Relaxed surfaces of Hg3Er2Na2 (I4/mmm)

Miller indices refer to the conventional cell with roughly a = 3.6 Å, c = 26.8 Å. A slab's termination, or an adsorbate's site, needn't be the most stable one. Unless it was free, the lattice is the bulk crystal's, which may come from another functional.

A (001) slab (2 Er, 3 Hg and 2 Na atoms), relaxed in r2SCAN+rVV10:
7
Lattice="3.647 0 0 0 3.647 0 0 0 26.0501" pbc="T T F"
Na 0 0 7.653
Hg 1.823 1.823 9.527
Er 0 0 11.206
Hg 1.823 1.823 13.025
Er 0 0 14.844
Hg 1.823 1.823 16.523
Na 0 0 18.397

A (110) slab (8 Er, 12 Hg and 8 Na atoms), relaxed in r2SCAN+rVV10:
28
Lattice="5.1576 0 0 -2.5788 13.5882 0 0 0 23.0164" pbc="T T F"
Na 2.579 5.353 7.339
Na 0 8.235 7.339
Hg 0 3.503 7.675
Hg 2.579 10.085 7.675
Hg 0 0 7.818
Er 2.579 1.81 7.79
Er 0 11.778 7.79
Hg 2.579 3.629 10.171
Na 0 5.476 10.154
Na 2.579 8.112 10.154
Hg 0 9.959 10.171
Hg 2.579 0 10.284
Er 0 1.886 10.263
Er 2.579 11.702 10.263
Hg 0 0 12.732
Er 2.579 1.886 12.754
Hg 0 3.629 12.845
Hg 2.579 9.959 12.845
Er 0 11.702 12.754
Na 2.579 5.476 12.862
Na 0 8.112 12.862
Hg 2.579 0 15.198
Er 0 1.81 15.226
Er 2.579 11.778 15.226
Hg 2.579 3.503 15.342
Hg 0 10.085 15.342
Na 0 5.353 15.677
Na 2.579 8.235 15.677

A (114) slab (10 Er, 15 Hg and 10 Na atoms), relaxed in r2SCAN+rVV10:
35
Lattice="5.1576 0 0 2.5788 14.5341 0 0 0 28.7458" pbc="T T F"
Na 5.158 8.416 7.214
Hg 2.579 9.847 8.325
Er 5.158 11.325 9.072
Na 2.579 7.012 9.741
Hg 2.579 12.904 9.819
Er 2.579 0 10.488
Hg 5.158 8.7 10.538
Hg 5.158 1.579 11.082
Na 2.579 3.381 11.375
Er 2.579 10.17 11.357
Na 5.158 5.861 12.15
Hg 5.158 11.877 12.126
Er 2.579 13.609 12.839
Hg 2.579 7.512 12.905
Hg 2.579 0.692 13.42
Er 5.158 9.148 13.619
Na 5.158 2.414 14.07
Hg 2.579 10.874 14.373
Na 2.579 4.799 14.676
Er 5.158 12.599 15.127
Hg 5.158 6.521 15.326
Hg 2.579 14.236 15.841
Er 2.579 8.139 15.906
Na 2.579 1.352 16.596
Hg 5.158 9.871 16.62
Na 5.158 3.832 17.37
Er 2.579 11.577 17.389
Hg 2.579 5.635 17.664
Hg 5.158 13.047 18.208
Er 5.158 7.213 18.257
Hg 2.579 8.843 18.926
Na 5.158 0.201 19.005
Er 5.158 10.422 19.674
Hg 2.579 11.9 20.421
Na 5.158 13.332 21.532

A (112) slab (10 Er, 15 Hg and 10 Na atoms), relaxed in r2SCAN+rVV10:
35
Lattice="5.1576 0 0 0 13.8307 0 0 0 27.4224" pbc="T T F"
Na 0 8.411 7.24
Hg 2.579 10.1 8.01
Er 0 11.709 8.445
Hg 2.579 13.424 8.851
Er 0 1.342 9.149
Hg 2.579 3.007 9.436
Na 0 4.862 9.472
Na 2.579 7.579 9.96
Hg 0 9.42 10.402
Er 2.579 11.067 10.896
Hg 0 12.918 11.294
Er 2.579 0.904 11.65
Hg 0 2.588 11.891
Na 2.579 4.446 12.204
Na 0 7.06 12.593
Hg 2.579 8.812 12.964
Er 0 10.563 13.315
Hg 2.579 12.388 13.711
Er 0 0.383 14.107
Hg 2.579 2.133 14.459
Na 0 3.886 14.83
Na 2.579 6.5 15.218
Hg 0 8.358 15.531
Er 2.579 10.042 15.772
Hg 0 11.859 16.128
Er 2.579 13.71 16.527
Hg 0 1.526 17.02
Na 2.579 3.367 17.463
Na 0 6.083 17.951
Hg 2.579 7.939 17.986
Er 0 9.604 18.274
Hg 2.579 11.352 18.571
Er 0 13.067 18.977
Hg 2.579 0.846 19.412
Na 0 2.534 20.183

A (116) slab (10 Er, 15 Hg and 10 Na atoms), relaxed in r2SCAN+rVV10 with the first 19 atoms held:
35
Lattice="5.1576 0 0 0 15.6362 0 0 0 29.5729" pbc="T T F"
Hg 2.579 14.853 12.038
Na 0 4.577 12.122
Hg 0 10.532 12.545
Na 0 0.852 12.969
Hg 2.579 6.212 13.053
Er 2.579 12.115 13.446
Er 0 7.674 13.885
Hg 0 13.577 14.279
Na 2.579 3.301 14.363
Hg 2.579 9.257 14.786
Na 2.579 15.212 15.21
Hg 0 4.936 15.294
Er 0 10.839 15.687
Er 2.579 6.398 16.126
Hg 2.579 12.301 16.52
Na 0 2.025 16.604
Hg 0 7.981 17.027
Hg 2.579 3.66 17.535
Na 0 13.936 17.451
Na 0 7.519 7.432
Hg 2.579 8.877 8.635
Er 0 10.289 9.499
Na 2.579 5.928 9.831
Hg 2.579 11.8 10.376
Hg 0 7.518 10.744
Er 0 13.363 11.244
Er 2.579 8.909 11.673
Er 2.579 9.604 17.9
Er 0 5.15 18.329
Hg 0 10.996 18.829
Hg 2.579 6.713 19.197
Na 2.579 12.585 19.742
Er 0 8.224 20.074
Hg 2.579 9.636 20.938
Na 0 10.994 22.14

A (219) slab (24 Er, 36 Hg and 24 Na atoms), relaxed in r2SCAN+rVV10:
84
Lattice="8.1549 0 0 -2.4465 15.4436 0 0 0 31.8786" pbc="T T F"
Na 5.918 7.724 7.38
Hg 3.287 5.997 7.927
Er 0.875 4.159 8.126
Na 4.955 12.375 8.097
Hg 6.648 2.248 8.357
Hg -0.587 13.932 8.433
Er 4.196 0.458 8.492
Na 2.403 8.807 8.876
Hg -0.025 6.738 9.285
Er 5.683 4.894 9.433
Hg 3.217 3.028 9.563
Er 0.844 0.988 9.765
Na 1.724 12.55 9.893
Hg 4.089 14.651 9.888
Na -0.847 9.697 10.282
Hg 4.935 7.619 10.598
Er 2.457 5.808 10.857
Hg 0.04 3.811 11.074
Er 5.723 1.813 11.287
Hg 0.849 15.381 11.306
Na -1.628 13.276 11.359
Na 4.091 10.462 11.717
Hg 1.57 8.479 12.03
Er -0.837 6.557 12.257
Hg 4.874 4.583 12.5
Hg 0.011 0.664 12.697
Er 2.439 2.59 12.662
Na 3.264 14.09 12.86
Na 0.811 11.311 13.245
Hg 6.54 9.265 13.435
Er 4.067 7.411 13.594
Hg 1.64 5.381 13.872
Er 7.351 3.361 14.08
Hg 4.867 1.482 14.198
Na 0.005 14.887 14.29
Na 5.703 12.103 14.674
Hg 3.259 10.104 14.834
Er 0.83 8.192 15.02
Hg 6.491 6.172 15.234
Er 4.075 4.188 15.478
Hg 1.649 2.286 15.597
Na 7.342 0.249 15.722
Na 2.444 12.928 16.157
Hg -0.018 10.89 16.282
Er 5.711 8.989 16.4
Hg 3.295 7.005 16.645
Er 0.801 4.984 16.859
Hg 6.527 3.073 17.044
Na 4.083 1.074 17.205
Na -0.82 13.734 17.589
Hg 4.919 11.695 17.681
Er 2.435 9.815 17.799
Hg -0.009 7.796 18.007
Er 5.719 5.766 18.284
Hg 3.246 3.912 18.444
Na 0.82 1.865 18.633
Na 4.075 14.53 19.018
Er -0.808 10.587 19.216
Hg 1.62 12.513 19.181
Hg 4.912 8.594 19.378
Er 2.468 6.62 19.621
Hg 0.061 4.697 19.848
Na 5.695 2.715 20.162
Na 0.812 15.344 20.519
Er 4.063 11.363 20.591
Hg -1.665 13.239 20.573
Hg 1.591 9.365 20.805
Er -0.827 7.369 21.022
Hg 4.85 5.557 21.281
Na 2.478 3.48 21.596
Na -0.093 0.627 21.986
Hg 3.25 13.97 21.99
Er 0.787 12.189 22.114
Hg -1.586 10.149 22.316
Er 4.103 8.283 22.445
Hg 1.656 6.438 22.593
Na 7.383 4.369 23.003
Er 5.59 12.719 23.386
Hg -0.229 14.688 23.446
Hg 3.137 10.929 23.521
Na 4.831 0.802 23.781
Er 0.756 9.018 23.753
Hg 6.499 7.18 23.951
Na 3.868 5.453 24.499

A (115) slab (18 Er, 27 Hg and 18 Na atoms), relaxed in r2SCAN+rVV10 with the first 35 atoms held:
63
Lattice="5.1576 0 0 2.5788 30.08 0 0 0 29.2161" pbc="T T F"
Hg 2.579 22.493 11.942
Er 2.579 28.409 11.894
Na 5.158 5.2 12.3
Hg 5.158 11.171 12.278
Na 5.158 17.142 12.257
Hg 5.158 29.929 12.615
Er 5.158 24.013 12.663
Hg 2.579 6.901 13.106
Er 2.579 12.816 13.059
Na 5.158 1.549 13.422
Hg 2.579 25.658 13.443
Na 2.579 19.688 13.465
Er 5.158 8.42 13.827
Hg 5.158 14.336 13.78
Er 5.158 27.304 14.224
Hg 5.158 21.388 14.271
Na 2.579 4.095 14.63
Hg 2.579 10.066 14.608
Na 2.579 16.036 14.587
Hg 2.579 28.823 14.945
Er 2.579 22.908 14.992
Hg 5.158 5.795 15.436
Er 5.158 11.711 15.389
Na 2.579 0.444 15.751
Na 5.158 18.582 15.795
Hg 5.158 24.553 15.773
Hg 2.579 13.231 16.11
Er 2.579 7.315 16.157
Hg 2.579 20.283 16.601
Er 2.579 26.198 16.554
Hg 5.158 8.96 16.938
Na 5.158 14.931 16.916
Na 5.158 2.99 16.959
Er 5.158 21.802 17.322
Hg 5.158 27.718 17.275
Na 5.158 7.795 7.393
Hg 2.579 9.233 8.502
Na 2.579 22.191 8.581
Er 5.158 10.704 9.258
Hg 5.158 23.68 9.635
Na 2.579 6.38 9.911
Hg 2.579 12.278 10.023
Er 2.579 25.125 10.439
Hg 5.158 8.032 10.705
Er 5.158 13.903 10.773
Na 5.158 20.844 11.086
Hg 5.158 26.757 11.179
Er 2.579 9.487 11.53
Hg 2.579 15.428 11.525
Hg 2.579 4.703 17.692
Er 2.579 10.644 17.687
Hg 2.579 23.455 18.038
Na 2.579 29.367 18.13
Er 5.158 6.228 18.443
Hg 5.158 12.1 18.511
Er 5.158 25.087 18.777
Hg 2.579 7.853 19.194
Na 2.579 13.751 19.305
Hg 2.579 26.531 19.581
Er 5.158 9.428 19.958
Na 5.158 28.021 20.635
Hg 2.579 10.899 20.714
Na 5.158 12.336 21.823

A (103) slab (8 Er, 12 Hg and 8 Na atoms), relaxed in r2SCAN+rVV10 with the first 12 atoms held:
28
Lattice="3.647 0 0 -1.8235 14.648 0 0 0 29.1092" pbc="T T F"
Hg 1.823 7.312 12.086
Er 0 12.932 12.383
Na 0 4.886 13.075
Hg 1.823 10.562 13.395
Na 1.823 1.59 13.714
Er 0 8.192 14.406
Hg 1.823 13.812 14.703
Hg 1.823 5.95 15.47
Er 0 11.57 15.766
Na 0 3.524 16.458
Hg 1.823 9.2 16.778
Na 1.823 0.228 17.097
Er 0 10.825 7.799
Hg 1.823 8.688 8.738
Er 0 14.194 9.126
Na 0 6.304 9.585
Hg 1.824 11.919 9.947
Na 1.823 2.929 10.318
Er -0.001 9.552 11.078
Hg 0 0.572 11.251
Er -0.001 6.793 17.774
Hg 1.823 12.429 18.092
Hg 1.823 4.663 18.875
Er 0 10.191 19.184
Na 0 2.414 19.986
Hg 1.823 7.839 20.01
Na 0 13.406 20.579
Hg 1.824 10.77 21.504

A (217) slab (14 Er, 21 Hg and 14 Na atoms), relaxed in r2SCAN+rVV10:
49
Lattice="8.1549 0 0 0.8155 14.7385 0 0 0 24.6417" pbc="T T F"
Na 1.028 0.437 6.523
Na 7.517 8.437 7.403
Hg 4.865 6.732 7.884
Er 2.505 4.795 8.025
Hg 4.255 13.988 8.011
Hg 8.257 2.893 8.162
Er 5.704 1.223 8.271
Na 6.736 12.414 8.912
Na 4.037 9.594 8.951
Hg 1.599 7.368 9.22
Er 7.289 5.514 9.334
Hg 8.928 14.519 9.45
Er 2.413 1.579 9.609
Hg 4.819 3.723 9.552
Hg 6.574 8.282 10.577
Na 0.832 10.297 10.554
Na 3.209 12.999 10.737
Er 4.057 6.451 10.788
Hg 1.671 4.372 10.943
Hg 4.896 0.371 11.032
Er 7.321 2.267 11.118
Hg 3.24 9.093 12.116
Er 0.796 7.1 12.164
Na 5.72 11.094 12.185
Hg 6.524 5.054 12.321
Hg 1.653 1.015 12.525
Er 4.097 3.007 12.478
Na 8.143 13.752 12.457
Er 5.727 7.84 13.523
Hg 8.151 9.736 13.61
Hg 3.222 5.735 13.699
Er 0.836 3.656 13.854
Na 2.499 11.846 13.904
Hg 6.474 1.825 14.065
Na 4.876 14.548 14.088
Er 2.48 8.528 15.033
Hg 8.229 6.384 15.089
Hg 4.936 10.326 15.191
Er 5.758 4.594 15.308
Hg 3.294 2.74 15.422
Na 0.856 0.513 15.69
Na 7.128 12.432 15.73
Er 7.344 8.884 16.371
Hg 4.791 7.214 16.48
Er 2.388 5.313 16.617
Hg 1.454 10.858 16.63
Hg 8.183 3.375 16.758
Na 5.531 1.671 17.239
Na 3.865 9.67 18.118

A (327) slab (22 Er, 33 Hg and 22 Na atoms), relaxed in r2SCAN+rVV10:
77
Lattice="13.1494 0 0 4.5517 14.0418 0 0 0 25.2892" pbc="T T F"
Na 8.288 0.383 6.735
Na 11.007 7.532 7.442
Hg 5.967 2.213 7.801
Hg 13.556 9.351 7.842
Er 16.12 11.024 7.936
Hg 5.414 12.893 8.043
Er 3.468 0.521 8.096
Na 6.009 7.189 8.327
Na 3.408 4.076 8.363
Hg 0.999 2.155 8.804
Hg 8.613 9.012 8.782
Er 11.584 0.426 8.937
Er 11.092 10.804 8.857
Hg 13.669 12.547 8.948
Na 11.582 3.899 9.43
Na 14.19 6.719 9.489
Hg 9.051 1.94 9.654
Hg 3.586 8.677 9.669
Er 6.091 10.467 9.701
Hg 8.594 12.248 9.814
Er 6.606 0.17 9.872
Na 6.569 3.693 10.513
Na 9.068 6.395 10.564
Hg 11.594 8.334 10.589
Er 14.183 10.045 10.72
Hg 4.052 1.696 10.765
Hg 16.642 12.021 10.772
Er 6.066 13.999 10.864
Na 4.064 6.12 11.548
Hg 6.529 8.043 11.535
Na 1.534 3.418 11.626
Hg 12.129 1.527 11.7
Er 9.124 9.825 11.666
Hg 11.69 11.723 11.77
Er 14.162 13.769 11.765
Na 12.147 5.812 12.63
Hg 14.711 7.692 12.594
Er 4.05 9.583 12.595
Hg 6.575 11.492 12.645
Hg 7.036 1.249 12.695
Na 9.6 3.129 12.659
Er 9.1 13.4 12.694
Er 12.137 9.214 13.524
Hg 14.608 11.26 13.519
Hg 9.618 7.414 13.59
Er 17.174 13.158 13.623
Na 4.534 2.822 13.742
Na 7.064 5.523 13.664
Hg 2.069 0.898 13.754
Er 7.084 8.984 14.425
Hg 4.546 7.246 14.525
Hg 9.657 10.962 14.517
Er 12.116 12.938 14.569
Hg 10.153 0.608 14.7
Na 12.679 2.547 14.725
Na 2.028 5.248 14.777
Er 15.141 8.772 15.417
Hg 4.556 10.735 15.476
Hg 5.012 0.264 15.621
Hg 12.696 7.002 15.635
Er 7.058 12.516 15.588
Na 7.557 2.222 15.8
Na 10.165 5.043 15.859
Hg 12.629 10.436 16.342
Er 10.163 8.516 16.352
Er 15.206 12.179 16.432
Hg 7.598 6.787 16.485
Hg 4.536 13.971 16.507
Na 5.189 4.866 16.926
Na 2.588 1.752 16.963
Er 5.13 8.421 17.194
Hg 7.736 10.091 17.247
Er 10.179 11.96 17.353
Hg 12.742 13.632 17.447
Hg 2.631 6.729 17.488
Na 10.74 1.41 17.847
Na 13.459 8.558 18.554

A (105) slab (8 Er, 12 Hg and 8 Na atoms), relaxed in r2SCAN+rVV10 with the first 12 atoms held:
28
Lattice="3.647 0 0 -1.8235 16.3636 0 0 0 26.8941" pbc="T T F"
Er 0 11.803 11.168
Hg 1.823 9.391 11.745
Na 1.823 3.456 12.155
Na 0 6.812 12.211
Hg 0 0.877 12.62
Er 0 14.828 13.197
Hg 1.823 12.3 13.697
Er 0 9.771 14.196
Hg 1.823 7.359 14.773
Na 1.823 1.424 15.183
Na 0 4.78 15.239
Hg 1.823 15.208 15.649
Hg 1.823 16.297 7.776
Er 0 13.866 8.171
Hg 1.823 11.506 8.724
Na 1.823 5.233 8.92
Na 0 8.925 9.079
Hg 0 2.827 9.581
Er 1.823 0.492 10.175
Hg 1.823 14.306 10.654
Er 0 12.803 16.179
Hg 1.823 10.204 16.831
Er 0 7.759 17.171
Hg 1.823 5.439 17.765
Na 0 15.736 18.287
Na 0 3.036 18.486
Hg 1.823 13.196 18.613
Er 0 10.917 19.135
